Relaxed point defects in Se6InSb3 (R3m)

Each is one defect in a periodic cell, named by the atoms that it adds and removes. Nearby atoms may have rearranged, and its site needn't be the most stable one. Unless it was free, the lattice is the bulk crystal's, which may come from another functional.

One Se vacancy (In7Sb21Se41, charge +2), relaxed in r2SCAN+rVV10:
69
Lattice="-8.0327 -6.9566 0 2.0082 -10.4348 0 0 -2.3189 19.1537" pbc="T T T"
Se -6.028 -10.428 0.028
Se -2.02 -10.445 0.018
Se -4.014 -6.97 0.017
Se 0.023 -6.965 0
In -6.018 -12.754 1.342
In -2.012 -12.766 1.322
In -0.001 -9.278 1.335
In -6.018 -5.789 1.335
In -1.997 -5.798 1.321
In -0.009 -2.296 1.323
In -4.013 -9.276 1.354
Se -6.016 -15.078 3.126
Se -4.014 -11.612 3.129
Se 0.012 -11.599 3.105
Se -6.03 -8.125 3.127
Se -1.997 -8.126 3.116
Se -4.012 -4.642 3.106
Se 0.001 -4.643 3.122
Sb -6.043 -17.398 5.01
Sb -4.036 -13.92 5.028
Sb -6.048 -10.441 5.012
Sb -2.02 -10.441 5.031
Sb -4.036 -6.955 5.009
Sb -0.014 -6.96 5.015
Sb -2.026 -3.479 5.014
Se -4.023 -9.257 6.543
Se -2.028 -5.785 6.546
Se -0.028 -2.31 6.547
Se -4.035 -16.242 6.553
Se -6.052 -12.755 6.552
Se -2.026 -12.752 6.564
Se -0.011 -9.262 6.554
Se -4.021 -11.604 9.245
Se -5.919 -15.064 9.393
Se -0.025 -11.571 9.37
Se -6.024 -8.205 9.377
Se -1.926 -8.113 9.367
Se -4.009 -4.698 9.36
Se -0.033 -4.584 9.351
Sb -3.983 -13.942 10.801
Sb -6.061 -10.443 10.79
Sb -1.982 -10.418 10.783
Sb -6.021 -17.388 11.004
Sb -0.028 -7.01 10.995
Sb -4.038 -6.914 10.984
Sb -1.948 -3.477 10.963
Se -3.988 -16.221 12.743
Se -0.022 -9.259 12.733
Se -2.004 -5.799 12.797
Se 0.003 -2.342 12.77
Se -4.183 -9.185 13.044
Se -6 -12.977 13.056
Se -1.841 -12.609 13.056
Sb -0.087 -11.658 14.735
Sb -5.952 -8.165 14.686
Sb -2.015 -15.107 14.757
Sb -6.055 -14.96 14.77
Sb -1.987 -8.114 14.771
Sb 0.005 -4.622 14.769
Sb -4.029 -11.603 14.892
Se -4.047 -13.934 16.331
Se -0.053 -13.912 16.288
Se -6.047 -10.4 16.326
Se -1.999 -10.45 16.33
Se -3.985 -6.99 16.277
Se 0.004 -6.894 16.322
Se -6.022 -19.685 19.146
Se -4.031 -16.244 19.143
Se -2.006 -5.802 19.146

One Se vacancy (In7Sb21Se41, charge -2), relaxed in r2SCAN+rVV10:
69
Lattice="-8.0327 -6.9566 0 2.0082 -10.4348 0 0 -2.3189 19.1537" pbc="T T T"
Se -6.106 -10.337 0.04
Se -2.008 -3.279 0.037
Se -4.139 -6.819 0.073
In -6.67 -6.127 0.893
In 0.003 -9.262 1.118
In 0.027 -1.822 1.136
In -2.185 -12.793 1.248
In -6.115 -12.698 1.335
In -4.035 -9.187 1.309
In -2.047 -5.66 1.387
Se -4.005 -11.659 3.03
Se -1.962 -8.127 3.021
Se 0.124 -11.648 3.147
Se -5.896 -15.123 3.153
Se 0.055 -4.696 3.195
Se -3.889 -4.558 3.174
Se -5.926 -8.227 3.253
Sb -1.982 -3.438 4.946
Sb -5.984 -17.414 5.002
Sb -4.036 -13.962 4.963
Sb -5.979 -10.404 5.047
Sb -1.926 -10.445 5.024
Sb -3.932 -6.966 5.015
Sb 0.039 -6.934 4.992
Se -3.951 -16.225 6.546
Se -6.005 -12.87 6.58
Se -1.895 -12.697 6.559
Se 0.022 -9.359 6.558
Se -3.908 -9.273 6.578
Se -1.92 -5.849 6.57
Se 0.15 -2.316 6.583
Se -6.012 -15.112 9.416
Se -3.99 -11.625 9.406
Se 0.043 -11.626 9.41
Se -5.986 -8.145 9.416
Se -1.986 -8.142 9.428
Se -3.991 -4.663 9.404
Se 0.029 -4.662 9.399
Sb -6.029 -17.417 10.981
Sb -4.008 -13.921 10.977
Sb -6.014 -10.439 10.96
Sb -2 -10.437 10.989
Sb -4.006 -6.958 10.99
Sb 0.014 -6.978 10.979
Sb -1.99 -3.496 10.957
Se 0.007 -9.286 12.837
Se 0.009 -2.333 12.848
Se -3.998 -16.234 12.874
Se -6.012 -12.789 12.878
Se -2.02 -12.772 12.859
Se -4.002 -9.298 12.852
Se -2 -5.811 12.864
Sb -6.025 -15.073 14.761
Sb -2.013 -15.099 14.762
Sb -3.998 -11.614 14.772
Sb 0.001 -11.612 14.759
Sb -6.034 -8.14 14.764
Sb -1.998 -8.125 14.766
Sb 0.001 -4.642 14.757
Se -6.054 -17.452 16.329
Se -4.043 -13.925 16.321
Se 0.016 -13.889 16.321
Se -6.058 -10.416 16.331
Se -2.012 -10.434 16.325
Se -4.027 -6.958 16.318
Se -0.01 -6.941 16.313
Se -2.221 -12.811 19.042
Se -4.227 -16.358 19.115
Se -0.127 -9.05 19.075

One Se vacancy (In7Sb21Se41, charge -1, atomic moments summing to 0.6 μB), relaxed in r2SCAN+rVV10:
69
Lattice="-8.0327 -6.9566 0 2.0082 -10.4348 0 0 -2.3189 19.1537" pbc="T T T"
Se -6.09 -10.366 0.017
Se -1.966 -3.329 0.035
Se -4.104 -6.866 0.056
In -6.64 -6.134 0.794
In 0.057 -1.865 1.144
In -2.13 -12.826 1.282
In -6.075 -12.716 1.348
In -4.029 -9.229 1.304
In -0.105 -9.192 1.384
In -2.039 -5.683 1.37
Se -4.01 -11.641 3.03
Se -5.96 -15.13 3.094
Se 0.124 -11.577 3.095
Se -2.019 -8.098 3.068
Se -5.957 -8.209 3.223
Se 0.045 -4.685 3.182
Se -3.918 -4.564 3.152
Sb -2.011 -3.466 4.936
Sb -6.016 -17.413 5
Sb -4.042 -13.929 4.978
Sb -6.014 -10.388 5.023
Sb -1.963 -10.423 5.04
Sb 0.048 -6.917 4.989
Sb -4 -6.926 5.056
Se -1.976 -12.723 6.533
Se -1.949 -5.772 6.546
Se -3.976 -16.195 6.562
Se -6.015 -12.842 6.572
Se -0.007 -9.347 6.559
Se -3.942 -9.249 6.57
Se 0.102 -2.306 6.563
Se -6.004 -15.116 9.417
Se -3.983 -11.622 9.407
Se 0.04 -11.634 9.416
Se -5.983 -8.148 9.419
Se -1.972 -8.136 9.424
Se -3.981 -4.662 9.41
Se 0.036 -4.664 9.405
Sb -6.018 -17.409 10.982
Sb -4.001 -13.928 10.98
Sb -6.006 -10.443 10.964
Sb -1.993 -10.447 10.982
Sb -3.996 -6.963 10.987
Sb 0.019 -6.976 10.982
Sb -1.985 -3.5 10.966
Se -3.997 -9.294 12.849
Se 0.019 -9.29 12.845
Se -3.995 -16.236 12.862
Se -6.004 -12.79 12.875
Se -2.011 -12.77 12.852
Se -1.993 -5.817 12.86
Se 0.018 -2.339 12.853
Sb 0.006 -4.646 14.748
Sb -6.02 -15.08 14.755
Sb -2 -15.1 14.761
Sb -3.993 -11.614 14.755
Sb 0.007 -11.613 14.753
Sb -6.026 -8.142 14.752
Sb -1.995 -8.135 14.754
Se -6.047 -17.451 16.321
Se -4.023 -13.916 16.305
Se 0.022 -13.897 16.314
Se -6.056 -10.415 16.317
Se -2.009 -10.441 16.312
Se -4.016 -6.959 16.306
Se -0.003 -6.953 16.3
Se -4.173 -16.331 19.112
Se -2.079 -12.8 19.124
Se -0.076 -9.171 19.132

One Sb vacancy (In7Sb20Se42, charge -3), relaxed in r2SCAN+rVV10:
69
Lattice="-8.0327 -6.9566 0 2.0082 -10.4348 0 0 -2.3189 19.1537" pbc="T T T"
Se -3.962 -13.92 0.002
Se 1.999 -10.442 0.025
Se -4.021 -6.975 -0.001
Se -2.024 -3.487 0.005
In -2.003 -5.807 1.347
In -5.982 -12.818 1.399
In -1.971 -12.671 1.395
In -4.108 -9.293 1.386
In -0.018 -9.267 1.377
In -6.015 -5.795 1.388
In 0.01 -2.341 1.383
Se -5.999 -15.061 3.094
Se -4.011 -11.581 3.051
Se -0.03 -11.603 3.091
Se -6.032 -8.166 3.081
Se -1.966 -8.113 3.095
Se -4.026 -4.697 3.104
Se -0.002 -4.617 3.093
Sb 0.005 -7.096 5.05
Sb -4.025 -13.993 5.05
Sb -6.113 -10.374 5.055
Sb -1.948 -10.392 5.067
Sb -4.116 -6.878 5.07
Sb -1.914 -3.428 5.063
Se -3.972 -16.159 6.527
Se -6.02 -12.812 6.547
Se -0.054 -9.267 6.531
Se -2.028 -5.81 6.524
Se -0.004 -2.367 6.532
Se -1.958 -12.691 6.559
Se -4.101 -9.26 6.576
Se -6.002 -15.096 9.373
Se -3.997 -11.616 9.376
Se 0.023 -11.603 9.376
Se -6.02 -8.124 9.371
Se -2.007 -8.13 9.372
Se 0.019 -4.673 9.376
Se -3.981 -4.642 9.381
Sb -6.022 -17.387 10.943
Sb -4.01 -13.913 10.937
Sb -6.026 -10.434 10.936
Sb -2.003 -10.43 10.938
Sb -4.013 -6.958 10.936
Sb 0.001 -6.951 10.931
Sb -2.01 -3.48 10.94
Se -4.014 -16.233 12.832
Se -6.02 -12.758 12.813
Se -2.003 -12.757 12.819
Se -4.02 -9.277 12.814
Se 0.003 -9.286 12.828
Se -2.007 -5.799 12.816
Se 0.014 -2.324 12.83
Sb -6.024 -15.077 14.729
Sb -2.003 -15.079 14.725
Sb -4.019 -11.596 14.727
Sb 0.008 -11.592 14.725
Sb -6.018 -8.12 14.721
Sb -2.007 -8.122 14.727
Sb -0.002 -4.642 14.724
Se -6.035 -17.38 16.285
Se -4.03 -13.9 16.279
Se -0.005 -13.907 16.283
Se -6.039 -10.431 16.283
Se -2.019 -10.422 16.277
Se -4.023 -6.95 16.279
Se -0.021 -6.954 16.278
Se -6.056 -12.821 19.124
Se -2.038 -12.705 19.135
Se 0.006 -9.275 19.138

One Sb vacancy (In7Sb20Se42, charge -2, atomic moments summing to 0.7 μB), relaxed in r2SCAN+rVV10:
69
Lattice="-8.0327 -6.9566 0 2.0082 -10.4348 0 0 -2.3189 19.1537" pbc="T T T"
Se -3.954 -13.914 0.011
Se -4.031 -6.973 0.012
Se -2.021 -3.474 0.029
Se 2 -10.439 0.051
In -2.005 -5.807 1.329
In -5.982 -12.818 1.381
In -1.971 -12.662 1.395
In -4.116 -9.294 1.373
In -0.023 -9.261 1.368
In -6.014 -5.784 1.39
In 0.027 -2.346 1.375
Se -4.016 -11.574 3.049
Se -6.003 -15.046 3.094
Se -0.058 -11.599 3.121
Se -6.032 -8.184 3.094
Se -1.955 -8.106 3.082
Se -4.039 -4.702 3.125
Se 0.009 -4.61 3.097
Sb -4.029 -13.994 5.022
Sb -6.093 -10.386 5.047
Sb -1.949 -10.41 5.034
Sb 0.011 -7.104 5.034
Sb -1.895 -3.437 5.047
Sb -4.097 -6.888 5.062
Se -3.957 -16.151 6.497
Se -6.03 -12.833 6.545
Se -1.948 -12.686 6.526
Se -0.046 -9.296 6.484
Se -2.015 -5.831 6.516
Se 0.02 -2.384 6.511
Se -4.108 -9.276 6.576
Se -6.004 -15.097 9.372
Se -3.998 -11.614 9.382
Se 0.031 -11.599 9.378
Se -6.02 -8.118 9.374
Se -2.011 -8.129 9.385
Se 0.016 -4.674 9.384
Se -3.977 -4.634 9.384
Sb -6.022 -17.39 10.944
Sb -4.01 -13.914 10.942
Sb -6.026 -10.436 10.939
Sb -1.999 -10.431 10.946
Sb -4.013 -6.957 10.942
Sb 0.005 -6.953 10.939
Sb -2.012 -3.483 10.947
Se -4.014 -16.228 12.84
Se -6.024 -12.753 12.813
Se -2.01 -12.757 12.824
Se -4.021 -9.275 12.815
Se -0.001 -9.287 12.832
Se -2.007 -5.797 12.819
Se 0.011 -2.318 12.839
Sb -6.029 -15.075 14.732
Sb -2.008 -15.074 14.73
Sb -4.024 -11.593 14.734
Sb 0.004 -11.589 14.729
Sb -6.023 -8.116 14.728
Sb -2.013 -8.118 14.737
Sb -0.007 -4.635 14.736
Se -6.042 -17.376 16.289
Se -4.036 -13.9 16.281
Se -0.008 -13.899 16.291
Se -6.044 -10.425 16.29
Se -2.029 -10.421 16.281
Se -0.028 -6.951 16.283
Se -4.027 -6.945 16.285
Se -6.054 -12.823 19.118
Se -2.04 -12.704 19.143
Se 0.007 -9.27 19.14

One In vacancy (In6Sb21Se42, charge -3), relaxed in r2SCAN+rVV10:
69
Lattice="-8.0327 -6.9566 0 2.0082 -10.4348 0 0 -2.3189 19.1537" pbc="T T T"
Se -4.158 -13.88 0.018
In -2.131 -12.827 1.217
In -4.102 -9.309 1.203
In -0.013 -9.118 1.206
In -1.972 -5.827 1.208
In -6.043 -5.738 1.202
In 0.121 -2.389 1.22
Se -6.034 -8.104 3.006
Se -2.009 -8.135 3.02
Se -3.997 -4.659 3.014
Se -6.063 -15.208 3.114
Se -0.004 -11.619 3.126
Se -3.933 -11.541 3.121
Se -0.061 -4.565 3.105
Sb -1.912 -3.5 4.84
Sb -6.089 -17.302 4.864
Sb -2.115 -10.524 4.851
Sb -0.018 -7.019 4.934
Sb -3.996 -13.893 4.968
Sb -6.11 -10.403 4.963
Sb -4.025 -6.957 4.991
Se -3.967 -16.179 6.491
Se -6.044 -12.737 6.454
Se -2.14 -12.704 6.498
Se -4.098 -9.246 6.494
Se 0.109 -9.191 6.499
Se -2.03 -5.875 6.483
Se -0.042 -2.44 6.526
Se -5.972 -15.081 9.448
Se 0.019 -11.61 9.439
Se -3.975 -4.644 9.45
Se -3.997 -11.593 9.46
Se -6.007 -8.13 9.451
Se -1.981 -8.142 9.45
Se 0.028 -4.668 9.456
Sb -6.01 -17.384 11.015
Sb -4.005 -13.916 11.023
Sb -6.005 -10.429 11.03
Sb -2 -10.433 11.02
Sb -3.997 -6.962 11.014
Sb 0.023 -6.947 11.026
Sb -1.996 -3.477 11.008
Se -4.005 -16.232 12.871
Se -6.009 -12.759 12.878
Se -1.988 -12.758 12.893
Se -4.002 -9.275 12.878
Se 0.017 -9.281 12.899
Se -1.986 -5.812 12.873
Se 0.015 -2.311 12.893
Sb -6.009 -15.086 14.808
Sb -1.996 -15.082 14.802
Sb -3.975 -11.6 14.834
Sb 0.016 -11.591 14.794
Sb -6.015 -8.141 14.825
Sb -2.003 -8.114 14.838
Sb 0.023 -4.646 14.806
Se -0.001 -13.912 16.335
Se -6.026 -17.379 16.361
Se -4 -13.913 16.363
Se -6.028 -10.439 16.375
Se -1.997 -10.427 16.384
Se -4.026 -6.935 16.377
Se 0.005 -6.942 16.361
Se -6.004 -12.844 19.093
Se -2.001 -12.779 19.145
Se 1.948 -12.768 19.129
Se -4.035 -9.276 19.08
Se 0.037 -9.188 19.107
Se -2.007 -5.767 19.131

One In vacancy (In6Sb21Se42, charge -2, atomic moments summing to 0.7 μB), relaxed in r2SCAN+rVV10:
69
Lattice="-8.0327 -6.9566 0 2.0082 -10.4348 0 0 -2.3189 19.1537" pbc="T T T"
Se -6.003 -10.556 -0.001
Se -1.994 -10.453 0.037
Se 1.942 -10.457 0.012
Se 0.045 -6.835 0.003
Se -2.015 -3.444 0.012
Se -4.178 -13.864 0.073
In -2.125 -12.829 1.242
In -4.1 -9.309 1.229
In -0.014 -9.098 1.215
In -1.989 -5.825 1.234
In -6.057 -5.738 1.235
In 0.115 -2.39 1.239
Se -6.026 -8.113 3.064
Se -1.992 -8.139 3.078
Se -3.97 -4.652 3.07
Se -6.047 -15.22 3.167
Se -3.929 -11.556 3.182
Se 0.008 -11.625 3.213
Se -0.051 -4.558 3.174
Sb -6.067 -17.322 4.905
Sb -2.112 -10.533 4.907
Sb -1.914 -3.508 4.891
Sb -3.979 -13.909 5.037
Sb -6.095 -10.419 5.014
Sb -4.017 -6.978 5.043
Sb -0.014 -7.028 5
Se -6.026 -12.735 6.522
Se -2.019 -5.896 6.547
Se -3.953 -16.203 6.556
Se -2.119 -12.719 6.562
Se -4.091 -9.254 6.557
Se 0.129 -9.21 6.552
Se -0.012 -2.442 6.579
Se -5.966 -15.073 9.405
Se -3.994 -11.586 9.415
Se 0.022 -11.604 9.394
Se -6.006 -8.124 9.405
Se -1.981 -8.138 9.401
Se 0.021 -4.665 9.406
Se -3.979 -4.643 9.403
Sb -6.009 -17.387 10.963
Sb -4.009 -13.915 10.978
Sb -6.004 -10.43 10.976
Sb -1.999 -10.426 10.967
Sb -4.003 -6.954 10.96
Sb 0.016 -6.946 10.972
Sb -1.997 -3.477 10.956
Se -4.009 -16.226 12.832
Se -6.015 -12.752 12.832
Se -4.011 -9.271 12.838
Se -1.993 -5.806 12.83
Se -1.988 -12.75 12.858
Se 0.011 -9.274 12.859
Se 0.009 -2.306 12.851
Sb 0.007 -11.59 14.736
Sb 0.008 -4.643 14.747
Sb -6.02 -15.082 14.757
Sb -2.007 -15.073 14.755
Sb -3.991 -11.592 14.768
Sb -6.026 -8.131 14.777
Sb -2.012 -8.11 14.78
Se -6.035 -17.37 16.314
Se -4.012 -13.903 16.312
Se -0.008 -13.906 16.289
Se -6.041 -10.432 16.319
Se -2.02 -10.418 16.323
Se -4.036 -6.936 16.327
Se -0.007 -6.937 16.314
Se -4.052 -9.276 19.123

One interstitial Se atom (In7Sb21Se43, charge -2), loosely relaxed in r2SCAN+rVV10:
71
Lattice="-8.0327 -6.9566 0 2.0082 -10.4348 0 0 -2.3189 19.1537" pbc="T T T"
Se -4.108 -14.036 0.108
Se -5.89 -10.485 0.087
Se -1.995 -10.259 0.09
Se 1.942 -10.27 0.093
Se -4.128 -7.029 0.092
Se 0.167 -6.958 0.116
In -1.847 -12.823 0.443
In -2.006 -5.578 0.403
In -0.163 -2.394 0.425
In -5.943 -12.693 1.655
In -3.996 -9.266 1.713
In -0.046 -9.208 1.667
In -6.028 -5.868 1.654
Se -1.997 -3.475 2.029
Se -6.018 -15.085 3.251
Se -3.938 -11.583 3.288
Se -6.026 -8.175 3.312
Se -2.032 -8.085 3.321
Se 0.022 -11.283 3.506
Se -4.244 -4.828 3.501
Se 0.273 -4.795 3.52
Sb -6.131 -17.394 5.227
Sb -3.925 -14.006 5.22
Sb -5.912 -10.53 5.226
Sb -1.98 -10.299 5.216
Sb -4.13 -7.014 5.219
Sb -1.991 -3.48 5.219
Sb 0.069 -6.868 5.261
Se -1.968 -12.8 6.698
Se -1.961 -5.74 6.706
Se -0.064 -2.321 6.692
Se -3.942 -16.173 6.821
Se -6.066 -12.73 6.849
Se -0.014 -9.342 6.849
Se -3.996 -9.287 6.897
Se -6.023 -8.132 9.336
Se -1.977 -8.141 9.35
Se -6.023 -15.099 9.361
Se -4.017 -11.627 9.374
Se 0.007 -11.613 9.364
Se -3.997 -4.666 9.354
Se 0.002 -4.606 9.356
Sb -6.022 -17.402 10.875
Sb -4.018 -13.918 10.911
Sb -6.064 -10.434 10.906
Sb -2.018 -10.427 10.909
Sb -0.017 -6.961 10.907
Sb -4.019 -6.945 10.901
Sb -2.014 -3.477 10.913
Se -3.97 -16.279 12.749
Se -0.001 -9.203 12.727
Se -2.044 -12.762 12.802
Se -6.007 -12.734 12.787
Se -4.007 -9.303 12.799
Se -2.024 -5.804 12.762
Se -0.054 -2.357 12.754
Sb -2.041 -15.062 14.612
Sb -0.017 -11.531 14.645
Sb -6.086 -8.152 14.642
Sb -2.027 -8.142 14.598
Sb 0.013 -4.638 14.607
Sb -5.984 -15.093 14.653
Sb -4.026 -11.595 14.685
Se -0.022 -13.744 16.117
Se -4.166 -7.03 16.115
Se 0.113 -7.03 16.12
Se -6.055 -17.387 16.208
Se -4.007 -13.928 16.224
Se -6.091 -10.444 16.214
Se -2.019 -10.393 16.216
Se -2.028 -5.769 17.871

One interstitial Sb atom (In7Sb22Se42, charge +3), relaxed in r2SCAN+rVV10:
71
Lattice="-8.0327 -6.9566 0 2.0082 -10.4348 0 0 -2.3189 19.1537" pbc="T T T"
Se -6.007 -17.378 0.074
Se -6.034 -10.436 0.062
Se -4.011 -6.978 0.078
Se -0.003 -6.957 0.066
Se -2.054 -3.463 0.235
Se -3.971 -13.879 0.257
Se -1.992 -10.475 0.262
In 0.058 -2.262 1.445
In -6.106 -12.692 1.455
In -4.096 -9.255 1.466
In 0.111 -9.217 1.474
In -5.993 -5.879 1.47
In -2.009 -5.887 1.462
In -1.984 -12.755 1.887
Se -5.981 -15.062 3.178
Se -2.006 -8.157 3.19
Se -6.019 -8.136 3.222
Se -0.022 -4.634 3.19
Se -4.066 -11.574 3.272
Se 0.068 -11.576 3.281
Se -3.998 -4.711 3.273
Sb -2.019 -10.43 5.145
Sb -0.001 -6.968 5.096
Sb -6.021 -17.373 5.196
Sb -4.027 -13.924 5.156
Sb -6.055 -10.44 5.16
Sb -4 -6.985 5.172
Sb -2.008 -3.483 5.151
Se -6.052 -12.763 6.647
Se -1.992 -5.813 6.648
Se -4.004 -16.218 6.695
Se -2.024 -12.749 6.658
Se -4.037 -9.292 6.676
Se -0.021 -9.255 6.66
Se -0.03 -2.295 6.685
Se -5.986 -15.099 9.274
Se -4.005 -11.593 9.31
Se 0.001 -11.622 9.277
Se -6.03 -8.136 9.306
Se -1.999 -8.128 9.262
Se -3.969 -4.664 9.297
Se 0.02 -4.658 9.301
Sb -6.023 -17.418 10.803
Sb -4.014 -13.916 10.839
Sb -2.033 -10.42 10.794
Sb -4.011 -6.966 10.818
Sb 0.035 -6.946 10.786
Sb -2.003 -3.475 10.83
Sb -6.025 -10.435 10.912
Se -4.037 -16.257 12.669
Se -6.021 -12.771 12.72
Se -2.008 -12.729 12.683
Se -4.012 -9.299 12.743
Se -1.974 -5.824 12.693
Se 0.009 -2.312 12.747
Se -0.008 -9.275 12.812
Sb -2.003 -15.085 14.263
Sb -6.067 -15.143 14.602
Sb -3.986 -11.484 14.597
Sb -0.04 -11.543 14.609
Sb -6.13 -8.155 14.585
Sb -1.952 -8.104 14.617
Sb 0.088 -4.712 14.578
Se -4.011 -13.914 16.098
Se -0.018 -13.948 16.073
Se -4.054 -6.915 16.09
Se -6.073 -17.396 16.178
Se -6.033 -10.422 16.156
Se -2.015 -10.404 16.184
Se 0.018 -6.966 16.172
Sb -2.047 -15.029 17.715

One interstitial In atom (In8Sb21Se42, charge +3), loosely relaxed in r2SCAN+rVV10:
71
Lattice="-8.0327 -6.9566 0 2.0082 -10.4348 0 0 -2.3189 19.1537" pbc="T T T"
Se -6.031 -10.451 0.102
Se -2.016 -10.443 0.081
Se -0.025 -6.955 0.107
Se -2 -3.471 0.112
Se -5.96 -17.334 0.295
Se -4.015 -14.019 0.282
Se -4.105 -6.916 0.279
In -6.103 -12.733 1.49
In -1.926 -12.708 1.493
In -4.023 -9.37 1.488
In -0.099 -9.221 1.488
In -1.959 -5.737 1.503
In 0.024 -2.384 1.495
In -6.02 -5.797 1.939
Se -4.006 -11.672 3.188
Se 0.064 -11.573 3.201
Se -2.063 -8.096 3.208
Se -6.079 -15.052 3.334
Se -6.013 -8.198 3.33
Se 0.002 -4.653 3.29
Se -3.953 -4.606 3.345
Sb -2.025 -10.435 5.145
Sb -6.046 -17.394 5.194
Sb -4.044 -13.912 5.206
Sb -6.046 -10.46 5.234
Sb -4.033 -6.955 5.209
Sb -0.041 -6.947 5.22
Sb -2.009 -3.462 5.229
Se -4.041 -16.222 6.713
Se -6.081 -12.78 6.737
Se -2.023 -12.709 6.695
Se -4 -9.289 6.701
Se -0.048 -9.292 6.693
Se -2.048 -5.758 6.738
Se 0.021 -2.311 6.736
Se -6.002 -15.081 9.413
Se -4.003 -11.617 9.379
Se 0.028 -11.606 9.39
Se -5.975 -8.139 9.381
Se -1.976 -8.129 9.397
Se -4.002 -4.651 9.395
Se 0.011 -4.649 9.412
Sb -6.008 -17.396 10.92
Sb -4.032 -13.905 10.921
Sb -6.006 -10.445 10.917
Sb -1.976 -10.412 10.901
Sb -4 -6.956 10.922
Sb -1.997 -3.495 10.925
Sb 0.009 -6.956 11.011
Se -4.005 -16.2 12.791
Se -6.015 -12.762 12.834
Se -3.978 -9.294 12.803
Se 0.008 -9.285 12.824
Se -1.998 -5.794 12.845
Se -0.021 -2.352 12.8
Se -1.995 -12.745 12.902
Sb -6.027 -8.12 14.401
Sb -5.998 -14.97 14.683
Sb -2.055 -15.015 14.71
Sb -0.017 -11.666 14.712
Sb -3.944 -11.587 14.709
Sb -1.942 -8.201 14.688
Sb -0.104 -4.682 14.687
Se -5.968 -17.386 16.215
Se -6.05 -10.366 16.204
Se -4.059 -6.982 16.202
Se -4.032 -13.868 16.288
Se -0.042 -13.927 16.285
Se -1.991 -10.455 16.29
Se -0.007 -6.963 16.261
In -6.035 -8.116 17.799

One interstitial In atom (In8Sb21Se42, charge +1), loosely relaxed in r2SCAN+rVV10:
71
Lattice="-8.0327 -6.9566 0 2.0082 -10.4348 0 0 -2.3189 19.1537" pbc="T T T"
Se -6.004 -10.44 0.19
Se -1.993 -10.415 0.183
Se -0.001 -6.95 0.15
Se -1.985 -3.457 0.179
Se -5.988 -17.375 0.333
Se -3.99 -13.917 0.34
Se -4.027 -6.948 0.316
In -1.949 -5.744 1.54
In -6.083 -12.732 1.554
In -1.921 -12.696 1.573
In -4.001 -9.328 1.576
In -0.037 -9.212 1.554
In 0.034 -2.373 1.572
In -5.997 -5.789 1.888
Se -4.009 -11.606 3.337
Se 0.019 -11.593 3.335
Se -1.996 -8.118 3.344
Se 0.004 -4.653 3.323
Se -6.068 -15.054 3.36
Se -6.009 -8.179 3.374
Se -3.951 -4.644 3.372
Sb -4.02 -13.905 5.244
Sb -5.981 -10.45 5.25
Sb -2.005 -10.433 5.203
Sb -4.014 -6.95 5.246
Sb -6.019 -17.396 5.254
Sb -0.023 -6.959 5.255
Sb -1.999 -3.448 5.265
Se -0.016 -9.271 6.746
Se -4.018 -16.222 6.761
Se -2.035 -12.751 6.753
Se -6.003 -12.746 6.77
Se -4.03 -9.284 6.76
Se -2.028 -5.789 6.77
Se -0.009 -2.297 6.781
Se -6.021 -15.082 9.349
Se -4.014 -11.614 9.332
Se 0.019 -11.629 9.335
Se -6.008 -8.141 9.347
Se -2.013 -8.144 9.343
Se -3.998 -4.663 9.338
Se -0.003 -4.661 9.353
Sb -6.036 -17.391 10.9
Sb -4.033 -13.89 10.859
Sb -1.983 -10.452 10.873
Sb -6.046 -10.44 10.889
Sb -4.011 -6.972 10.891
Sb -0.007 -6.968 10.923
Sb -2.034 -3.506 10.877
Se -6.044 -12.768 12.748
Se 0 -9.302 12.743
Se -0.02 -2.332 12.741
Se -4.021 -16.233 12.756
Se -2.034 -12.753 12.756
Se -3.999 -9.295 12.763
Se -2.018 -5.81 12.766
Sb -6.035 -8.125 14.373
Sb -0.082 -11.612 14.647
Sb -1.943 -8.152 14.64
Sb -6.035 -15.02 14.656
Sb -2.006 -15.014 14.654
Sb -4.014 -11.631 14.661
Sb -0.062 -4.679 14.651
Se -6.096 -17.384 16.125
Se -6.062 -10.468 16.143
Se -4.009 -6.948 16.105
Se -4.035 -13.931 16.245
Se -0.025 -13.897 16.241
Se -2.053 -10.444 16.235
Se -0.012 -6.946 16.233
In -6.034 -8.066 17.777

One interstitial In atom (In8Sb21Se42, charge +2, atomic moments summing to 0.6 μB), loosely relaxed in r2SCAN+rVV10:
71
Lattice="-8.0327 -6.9566 0 2.0082 -10.4348 0 0 -2.3189 19.1537" pbc="T T T"
Se -0.007 -6.953 0.136
Se -6.006 -10.447 0.159
Se -1.995 -10.429 0.15
Se -1.979 -3.464 0.159
Se -5.964 -17.356 0.325
Se -3.992 -13.965 0.314
Se -4.057 -6.932 0.3
In -6.083 -12.737 1.53
In -1.911 -12.705 1.549
In -4.003 -9.343 1.543
In -0.055 -9.212 1.537
In -1.947 -5.742 1.532
In 0.041 -2.381 1.552
In -5.997 -5.793 1.92
Se -3.997 -11.64 3.277
Se 0.053 -11.583 3.285
Se -2.02 -8.105 3.291
Se 0.013 -4.654 3.319
Se -6.064 -15.055 3.357
Se -6.002 -8.185 3.359
Se -3.943 -4.629 3.365
Sb -6.02 -17.394 5.24
Sb -4.018 -13.904 5.236
Sb -5.998 -10.455 5.245
Sb -2.006 -10.434 5.179
Sb -4.014 -6.952 5.243
Sb -0.023 -6.956 5.245
Sb -1.994 -3.454 5.253
Se -2.021 -12.727 6.733
Se -4.006 -9.288 6.741
Se -0.021 -9.281 6.729
Se -4.021 -16.22 6.751
Se -6.03 -12.761 6.76
Se -2.03 -5.776 6.763
Se 0.015 -2.308 6.765
Se -4.017 -11.615 9.342
Se 0.018 -11.619 9.349
Se -6.02 -15.08 9.371
Se -6.001 -8.142 9.353
Se -2.001 -8.136 9.359
Se -4.01 -4.656 9.354
Se -0.004 -4.657 9.371
Sb -6.032 -17.395 10.899
Sb -4.042 -13.898 10.879
Sb -6.035 -10.443 10.891
Sb -1.991 -10.431 10.875
Sb -4.016 -6.961 10.895
Sb -2.024 -3.501 10.888
Sb -0.01 -6.962 10.956
Se -4.024 -16.214 12.759
Se -6.038 -12.768 12.783
Se -2.023 -12.747 12.826
Se -3.994 -9.293 12.767
Se -0.007 -9.295 12.774
Se -2.018 -5.801 12.797
Se -0.031 -2.345 12.754
Sb -6.046 -8.122 14.38
Sb -6.028 -14.996 14.659
Sb -2.049 -15.016 14.67
Sb -3.99 -11.604 14.673
Sb -0.057 -11.643 14.667
Sb -1.954 -8.179 14.652
Sb -0.096 -4.678 14.66
Se -4.058 -6.972 16.148
Se -6.023 -17.395 16.166
Se -2.027 -10.453 16.25
Se -6.069 -10.4 16.168
Se -0.019 -6.954 16.236
Se -4.045 -13.894 16.253
Se -0.05 -13.916 16.25
In -6.039 -8.092 17.797
